Relaxed surfaces of In2HfO5 (Pnma)

Miller indices refer to the conventional cell with roughly a = 7.4 Å, b = 3.7 Å, c = 15.5 Å. A slab's termination, or an adsorbate's site, needn't be the most stable one. Unless it was free, the lattice is the bulk crystal's, which may come from another functional.

A (001) slab (4 Hf, 8 In and 20 O atoms), relaxed in r2SCAN:
32
Lattice="3.6293 0 0 0 7.367 0 0 0 30.3609" pbc="T T F"
O 2.722 4.504 7.844
O 0.907 6.969 7.968
Hf 2.722 6.378 8.481
In 2.722 3.084 9.206
O 2.722 1.044 9.735
O 0.907 3.248 10.374
O 2.722 5.641 10.36
In 0.907 1.194 11.166
In 0.907 5.083 11.505
O 2.722 1.793 12.316
O 0.907 6.933 12.534
O 2.722 4.686 12.877
In 2.722 6.646 13.916
Hf 2.722 2.878 13.957
O 0.907 3.025 14.643
O 2.722 1.066 15.152
O 0.907 6.301 15.209
O 2.722 4.342 15.718
In 0.907 0.721 16.445
Hf 0.907 4.489 16.404
O 0.907 2.681 17.484
O 2.722 0.434 17.827
O 0.907 5.574 18.045
In 2.722 2.284 18.856
In 2.722 6.173 19.195
O 0.907 1.726 20.001
O 2.722 4.119 19.987
O 0.907 6.323 20.626
In 0.907 4.283 21.154
Hf 0.907 0.989 21.88
O 2.722 0.398 22.393
O 0.907 2.863 22.517

A (103) slab (12 Hf, 24 In and 60 O atoms), relaxed in r2SCAN:
96
Lattice="3.6293 0 0 0 26.893 0 0 0 28.4972" pbc="T T F"
O 0.907 3.208 7.642
O 0.907 21.834 7.608
In 0.907 23.849 7.838
O 0.907 25.793 7.948
Hf 2.722 2.928 8.373
O 2.722 18.054 8.538
In 2.722 21.135 8.782
O 2.722 23.469 8.931
O 2.722 1.15 9.058
Hf 0.907 17.893 9.316
O 0.907 6.523 9.462
O 0.907 20.038 9.521
O 0.907 10.578 9.572
O 0.907 15.876 9.57
In 0.907 8.59 9.747
In 0.907 26.858 9.691
O 2.722 3.82 10.155
In 2.722 14.787 10.32
O 0.907 13.49 10.539
In 2.722 5.998 10.622
O 2.722 8.186 10.727
O 2.722 25.862 10.796
O 2.722 21.613 10.949
Hf 2.722 23.802 10.916
Hf 0.907 11.629 11.238
O 0.907 18.039 11.332
O 0.907 23.579 11.529
O 0.907 1.061 11.577
In 0.907 3.183 11.578
In 0.907 20.524 11.711
O 0.907 5.282 11.924
O 2.722 11.271 11.956
O 0.907 9.517 12.161
O 2.722 15.384 12.347
In 2.722 17.513 12.554
In 2.722 0.121 12.721
Hf 2.722 9.121 12.727
O 2.722 2.91 12.772
O 2.722 19.625 12.789
O 2.722 24.124 13.112
O 2.722 7.226 13.26
O 0.907 12.595 13.515
O 0.907 26.045 13.648
O 0.907 21.789 13.664
Hf 0.907 23.863 13.744
In 0.907 14.75 13.783
In 0.907 6.143 13.89
O 0.907 16.977 13.881
O 2.722 9.916 14.616
In 2.722 20.75 14.607
In 2.722 12.143 14.714
O 2.722 0.848 14.849
Hf 2.722 3.03 14.753
O 2.722 5.104 14.833
O 2.722 14.298 14.982
O 0.907 19.667 15.237
O 0.907 2.769 15.385
O 0.907 7.268 15.708
O 0.907 23.983 15.725
Hf 0.907 17.772 15.77
In 0.907 26.772 15.776
In 0.907 9.38 15.944
O 0.907 11.509 16.151
O 2.722 17.376 16.337
O 0.907 15.622 16.542
O 2.722 21.611 16.573
In 2.722 6.369 16.786
In 2.722 23.71 16.919
O 2.722 25.832 16.92
O 2.722 3.314 16.969
O 2.722 8.854 17.165
Hf 2.722 15.264 17.259
O 0.907 5.28 17.549
Hf 0.907 3.091 17.581
O 0.907 1.031 17.702
O 0.907 18.707 17.77
In 0.907 20.895 17.876
O 2.722 13.403 17.959
In 0.907 12.106 18.177
O 0.907 23.073 18.342
In 2.722 0.035 18.806
In 2.722 18.303 18.751
O 2.722 11.017 18.928
O 2.722 16.315 18.925
O 2.722 6.855 18.976
O 2.722 20.37 19.035
Hf 2.722 9 19.181
O 0.907 25.743 19.44
O 0.907 3.424 19.566
In 0.907 5.758 19.715
O 0.907 8.839 19.959
Hf 0.907 23.965 20.124
O 2.722 1.1 20.55
In 2.722 3.044 20.659
O 2.722 5.059 20.889
O 2.722 23.685 20.856

A (100) slab (8 Hf, 16 In and 40 O atoms), relaxed in r2SCAN:
64
Lattice="3.6293 0 0 0 15.3227 0 0 0 28.7261" pbc="T T F"
O 2.722 14.461 7.112
O 2.722 10.32 7.529
In 0.907 9.132 7.892
Hf 0.907 14.354 7.888
O 2.722 7.759 8.063
O 2.722 2.13 8.166
In 0.907 3.391 8.363
O 2.722 4.732 8.544
O 0.907 12.631 8.737
In 2.722 11.432 9.305
O 0.907 0.015 9.615
Hf 2.722 6.456 9.591
O 0.907 10.112 9.819
In 2.722 1.431 10.192
O 0.907 6.82 10.188
O 0.907 2.714 10.359
O 2.722 8.295 10.998
O 2.722 12.621 11.115
In 0.907 14.01 11.412
Hf 0.907 8.778 11.471
O 2.722 5.372 11.651
O 2.722 15.303 11.751
In 0.907 4.106 11.968
O 2.722 2.803 12.458
O 0.907 10.403 12.627
In 2.722 11.564 13.015
O 0.907 7.666 13.287
O 0.907 12.995 13.364
Hf 2.722 1.22 13.603
O 0.907 0.51 13.664
In 2.722 6.315 13.677
O 0.907 4.958 13.931
O 2.722 10.365 14.795
In 0.907 9.008 15.049
Hf 0.907 14.102 15.123
O 2.722 14.813 15.063
O 2.722 2.328 15.362
O 2.722 7.656 15.439
In 0.907 3.758 15.711
O 2.722 4.92 16.099
O 0.907 12.519 16.268
In 2.722 11.217 16.758
O 0.907 0.02 16.975
O 0.907 9.95 17.075
In 2.722 1.313 17.314
Hf 2.722 6.544 17.255
O 0.907 2.702 17.612
O 0.907 7.028 17.728
O 2.722 12.609 18.368
O 2.722 8.503 18.538
In 0.907 13.892 18.534
O 2.722 5.211 18.907
Hf 0.907 8.867 19.135
O 2.722 15.308 19.111
In 0.907 3.891 19.421
O 2.722 2.691 19.989
O 0.907 10.59 20.182
In 2.722 11.932 20.363
O 0.907 13.192 20.561
O 0.907 7.564 20.663
Hf 2.722 0.969 20.839
In 2.722 6.191 20.834
O 0.907 5.002 21.197
O 0.907 0.861 21.614
